Relaxed structures: I4/mmm SrO2(001) on P-3m1 Sm2O2S(0001)

8 cells of SrO2(001) on 7 of Sm2O2S(0001), with [010] along [1-100]; the film is strained by −3.6% and −4.6% in the plane and +2.7% along its normal. The learned potential PET-MAD placed the film on the substrate, for up to three pairs of terminations. DFT then relaxed up to 6 Å on each side of the interface, with the rest of the substrate held and the rest of the film rigid, and the same atoms of each slab alone.

The interface (138 O, 21 S, 42 Sm and 48 Sr atoms), relaxed in r2SCAN+rVV10:
249
Lattice="0 6.741 0 -13.6217 -3.3705 0 0 0 51.84" pbc="T T F"
O -9.73 -1.125 6.599
O -5.839 -1.125 6.599
O -11.676 2.246 6.599
O -7.784 2.246 6.599
O -3.893 2.246 6.599
O -0.001 2.246 6.599
O -1.947 5.616 6.599
Sm -11.677 -2.248 7.155
Sm -9.731 1.122 7.155
Sm -5.839 1.122 7.155
Sm -1.947 1.122 7.155
Sm -7.785 4.492 7.155
Sm -3.893 4.492 7.155
Sm -0.001 4.492 7.155
S -11.678 0.001 9.004
S -7.786 0.001 9.004
S -3.894 0.001 9.004
S -0.002 0.001 9.004
S -9.732 3.371 9.004
S -5.84 3.371 9.004
S -1.948 3.371 9.004
Sm -9.734 -1.125 10.851
Sm -5.842 -1.125 10.851
Sm -11.68 2.245 10.851
Sm -7.788 2.245 10.851
Sm -3.896 2.245 10.851
Sm -0.004 2.245 10.851
Sm -1.95 5.616 10.851
O -11.676 -2.247 11.386
O -9.73 1.124 11.386
O -5.838 1.123 11.386
O -1.946 1.123 11.386
O -7.784 4.494 11.386
O -3.892 4.494 11.386
O 0 4.494 11.386
O -9.73 -1.123 13.122
O -5.838 -1.123 13.122
O -11.676 2.247 13.122
O -7.784 2.247 13.122
O -3.892 2.247 13.122
O 0 2.247 13.122
O -1.946 5.617 13.122
Sm -11.676 -2.247 13.724
Sm -9.73 1.124 13.724
Sm -5.838 1.123 13.724
Sm -1.946 1.123 13.724
Sm -7.784 4.494 13.724
Sm -3.892 4.494 13.724
Sm 0 4.494 13.724
S -11.676 0 15.614
S -7.784 0 15.614
S -3.892 0 15.614
S 0 0 15.614
S -9.73 3.37 15.614
S -5.838 3.37 15.614
S -1.946 3.37 15.614
Sm -9.73 -1.123 17.503
Sm -5.838 -1.123 17.503
Sm -11.676 2.247 17.503
Sm -7.784 2.247 17.503
Sm -3.892 2.247 17.503
Sm 0 2.247 17.503
Sm -1.946 5.617 17.503
O -11.676 -2.247 18.106
O -9.73 1.124 18.106
O -5.838 1.123 18.106
O -1.946 1.123 18.106
O -7.784 4.494 18.106
O -3.892 4.494 18.106
O 0 4.494 18.106
O -9.73 -1.123 19.842
O -5.838 -1.123 19.842
O -11.676 2.247 19.842
O -7.784 2.247 19.842
O -3.892 2.247 19.842
O 0 2.247 19.842
O -1.946 5.617 19.842
Sm -11.674 -2.246 20.441
Sm -9.731 1.124 20.441
Sm -5.84 1.125 20.441
Sm -1.945 1.125 20.44
Sm -7.783 4.494 20.44
Sm -3.892 4.494 20.438
Sm 0 4.494 20.439
S -11.679 0.003 22.324
S -7.792 -0.004 22.327
S -3.894 -0.009 22.319
S -13.616 3.365 22.323
S -9.723 3.368 22.328
S -5.838 3.381 22.32
S -1.945 3.386 22.317
Sm -13.59 -1.11 24.186
Sm -9.672 -1.105 24.22
Sm -5.797 -1.103 24.234
Sm -11.731 2.268 24.229
Sm -7.832 2.263 24.209
Sm -3.904 2.259 24.168
Sm -1.959 5.638 24.235
O -5.911 1.139 24.698
O -1.923 1.147 24.667
O -11.558 -2.25 24.753
O -9.866 1.103 24.805
O -7.666 4.463 24.827
O -3.865 4.457 24.841
O -0.076 4.458 24.837
O -12.298 -0.811 26.804
O -8.876 -0.755 26.77
O -5.468 -0.686 26.766
O -5.457 2.541 26.824
O -2.064 2.532 26.834
O -8.855 2.587 26.783
O -12.282 2.655 26.765
O -2.061 6.07 26.767
Sr -7.194 4.298 27.43
Sr -3.769 4.3 27.402
Sr -0.347 4.301 27.412
Sr -10.538 0.925 27.465
Sr -10.619 -2.447 27.564
Sr -7.132 0.924 27.666
Sr -3.755 0.926 27.745
Sr -0.384 0.925 27.724
O -8.919 -0.771 28.269
O -5.482 -0.834 28.259
O -12.32 -0.701 28.306
O -12.246 2.558 28.261
O -8.827 2.638 28.283
O -5.436 2.686 28.326
O -2.073 2.694 28.336
O -2.059 5.897 28.257
O -10.587 -2.439 30.195
O -10.565 0.94 30.193
O -7.16 0.924 30.199
O -3.763 0.916 30.206
O -0.366 0.919 30.204
O -7.178 4.318 30.193
O -3.766 4.327 30.195
O -0.356 4.324 30.195
Sr -8.879 -0.754 30.942
Sr -12.279 -0.738 30.919
Sr -8.871 2.624 30.929
Sr -5.467 2.637 30.918
Sr -2.062 2.639 30.918
Sr -5.471 -0.764 30.97
Sr -12.273 2.61 30.958
Sr -2.061 5.976 30.977
O -10.576 -2.434 31.691
O -10.576 0.936 31.691
O -7.17 0.936 31.691
O -3.765 0.936 31.691
O -0.359 0.936 31.691
O -7.17 4.306 31.691
O -3.765 4.306 31.691
O -0.359 4.306 31.691
O -12.279 -0.75 33.594
O -8.874 -0.749 33.594
O -5.468 -0.75 33.594
O -12.279 2.621 33.594
O -8.874 2.621 33.594
O -5.468 2.621 33.594
O -2.063 2.621 33.594
O -2.063 5.992 33.594
Sr -10.576 -2.434 34.348
Sr -10.576 0.936 34.348
Sr -7.171 0.936 34.348
Sr -3.765 0.936 34.348
Sr -0.36 0.936 34.348
Sr -7.171 4.306 34.348
Sr -3.765 4.306 34.348
Sr -0.36 4.306 34.348
O -12.278 -0.749 35.101
O -8.873 -0.749 35.101
O -5.468 -0.749 35.101
O -12.278 2.621 35.101
O -8.873 2.621 35.101
O -5.468 2.621 35.101
O -2.062 2.621 35.101
O -2.062 5.992 35.101
O -10.576 -2.435 37.005
O -10.576 0.936 37.005
O -7.171 0.936 37.005
O -3.766 0.936 37.005
O -0.36 0.936 37.005
O -7.171 4.306 37.005
O -3.766 4.306 37.005
O -0.36 4.306 37.005
Sr -12.279 -0.749 37.759
Sr -8.873 -0.749 37.759
Sr -5.468 -0.749 37.759
Sr -12.279 2.621 37.759
Sr -8.873 2.621 37.759
Sr -5.468 2.621 37.759
Sr -2.063 2.621 37.759
Sr -2.063 5.992 37.759
O -10.576 -2.434 38.512
O -10.576 0.936 38.512
O -7.17 0.936 38.512
O -3.765 0.936 38.512
O -0.359 0.936 38.512
O -7.17 4.306 38.512
O -3.765 4.306 38.512
O -0.359 4.306 38.512
O -12.279 -0.75 40.415
O -8.874 -0.749 40.415
O -5.468 -0.75 40.415
O -12.279 2.621 40.415
O -8.874 2.621 40.415
O -5.468 2.621 40.415
O -2.063 2.621 40.415
O -2.063 5.992 40.415
Sr -10.582 -2.435 41.159
Sr -10.582 0.936 41.159
Sr -7.176 0.936 41.159
Sr -3.771 0.936 41.159
Sr -0.365 0.936 41.159
Sr -7.176 4.306 41.159
Sr -3.771 4.306 41.159
Sr -0.365 4.306 41.159
O -12.282 -0.748 41.914
O -8.877 -0.748 41.914
O -5.471 -0.748 41.914
O -12.282 2.623 41.914
O -8.877 2.623 41.914
O -5.471 2.623 41.914
O -2.066 2.623 41.914
O -2.066 5.993 41.914
O -10.572 -2.442 43.834
O -10.572 0.929 43.834
O -7.166 0.929 43.834
O -3.761 0.929 43.834
O -0.356 0.929 43.834
O -7.166 4.299 43.834
O -3.761 4.299 43.834
O -0.356 4.299 43.834
Sr -12.276 -0.758 44.551
Sr -8.87 -0.758 44.551
Sr -5.465 -0.758 44.551
Sr -12.276 2.613 44.551
Sr -8.87 2.613 44.551
Sr -5.465 2.613 44.551
Sr -2.06 2.613 44.551
Sr -2.06 5.983 44.551
O -10.573 -2.443 45.347
O -10.573 0.928 45.347
O -7.167 0.928 45.347
O -3.762 0.928 45.347
O -0.356 0.928 45.347
O -7.167 4.298 45.347
O -3.762 4.298 45.347
O -0.356 4.298 45.347

The strained slab of I4/mmm SrO2(001) alone (96 O and 48 Sr atoms), relaxed in r2SCAN+rVV10:
144
Lattice="0 6.741 0 -13.6217 -3.3705 0 0 0 32" pbc="T T F"
O -12.278 -0.747 6.729
O -8.872 -0.747 6.729
O -5.467 -0.747 6.729
O -12.278 2.623 6.729
O -8.872 2.623 6.729
O -5.467 2.623 6.729
O -2.061 2.623 6.729
O -2.061 5.994 6.729
Sr -10.575 -2.433 7.527
Sr -10.575 0.938 7.527
Sr -7.169 0.938 7.527
Sr -3.764 0.938 7.527
Sr -0.358 0.938 7.527
Sr -7.169 4.308 7.526
Sr -3.764 4.308 7.526
Sr -0.358 4.308 7.526
O -12.277 -0.747 8.237
O -8.872 -0.747 8.236
O -5.467 -0.748 8.236
O -12.277 2.623 8.237
O -8.872 2.623 8.236
O -5.467 2.623 8.236
O -2.061 2.623 8.236
O -2.061 5.994 8.237
O -10.576 -2.427 10.144
O -10.576 0.943 10.144
O -7.171 0.943 10.144
O -3.765 0.943 10.143
O -0.36 0.943 10.144
O -7.171 4.314 10.144
O -3.765 4.314 10.144
O -0.36 4.314 10.144
Sr -12.278 -0.742 10.886
Sr -8.873 -0.742 10.886
Sr -5.468 -0.742 10.886
Sr -12.279 2.628 10.886
Sr -8.873 2.628 10.886
Sr -5.468 2.628 10.886
Sr -2.062 2.628 10.886
Sr -2.062 5.999 10.886
O -10.576 -2.427 11.638
O -10.576 0.943 11.638
O -7.17 0.943 11.638
O -3.765 0.943 11.638
O -0.359 0.943 11.638
O -7.17 4.314 11.638
O -3.765 4.314 11.638
O -0.359 4.314 11.638
O -12.279 -0.742 13.541
O -8.874 -0.742 13.541
O -5.468 -0.742 13.541
O -12.279 2.628 13.541
O -8.874 2.628 13.541
O -5.468 2.628 13.541
O -2.063 2.628 13.541
O -2.063 5.999 13.541
Sr -10.576 -2.427 14.295
Sr -10.576 0.943 14.295
Sr -7.171 0.943 14.295
Sr -3.765 0.943 14.295
Sr -0.36 0.943 14.295
Sr -7.171 4.314 14.295
Sr -3.765 4.314 14.295
Sr -0.36 4.314 14.295
O -12.278 -0.742 15.048
O -8.873 -0.742 15.048
O -5.468 -0.742 15.048
O -12.278 2.628 15.048
O -8.873 2.628 15.048
O -5.468 2.628 15.048
O -2.062 2.628 15.048
O -2.062 5.999 15.048
O -10.576 -2.428 16.952
O -10.576 0.943 16.952
O -7.171 0.943 16.952
O -3.766 0.943 16.952
O -0.36 0.943 16.952
O -7.171 4.313 16.952
O -3.766 4.313 16.952
O -0.36 4.313 16.952
Sr -12.279 -0.742 17.706
Sr -8.873 -0.742 17.706
Sr -5.468 -0.742 17.706
Sr -12.279 2.628 17.706
Sr -8.873 2.628 17.706
Sr -5.468 2.628 17.706
Sr -2.063 2.628 17.706
Sr -2.063 5.999 17.706
O -10.576 -2.427 18.459
O -10.576 0.943 18.459
O -7.17 0.943 18.459
O -3.765 0.943 18.459
O -0.359 0.943 18.459
O -7.17 4.314 18.459
O -3.765 4.314 18.459
O -0.359 4.314 18.459
O -12.279 -0.742 20.362
O -8.874 -0.742 20.362
O -5.468 -0.742 20.362
O -12.279 2.628 20.362
O -8.874 2.628 20.362
O -5.468 2.628 20.362
O -2.063 2.628 20.362
O -2.063 5.999 20.362
Sr -10.582 -2.428 21.106
Sr -10.582 0.943 21.106
Sr -7.176 0.943 21.106
Sr -3.771 0.943 21.106
Sr -0.365 0.943 21.106
Sr -7.176 4.313 21.106
Sr -3.771 4.313 21.106
Sr -0.365 4.313 21.106
O -12.282 -0.741 21.86
O -8.877 -0.741 21.86
O -5.471 -0.741 21.86
O -12.282 2.63 21.86
O -8.877 2.63 21.86
O -5.471 2.63 21.86
O -2.066 2.63 21.86
O -2.066 6 21.86
O -10.572 -2.434 23.781
O -10.572 0.936 23.781
O -7.166 0.936 23.781
O -3.761 0.936 23.781
O -0.356 0.936 23.781
O -7.166 4.306 23.781
O -3.761 4.306 23.781
O -0.356 4.306 23.781
Sr -12.276 -0.751 24.498
Sr -8.87 -0.751 24.498
Sr -5.465 -0.751 24.498
Sr -12.276 2.62 24.498
Sr -8.87 2.62 24.498
Sr -5.465 2.62 24.498
Sr -2.06 2.62 24.498
Sr -2.06 5.99 24.498
O -10.573 -2.436 25.294
O -10.573 0.935 25.294
O -7.167 0.935 25.294
O -3.762 0.935 25.294
O -0.356 0.935 25.294
O -7.167 4.305 25.294
O -3.762 4.305 25.294
O -0.356 4.305 25.294
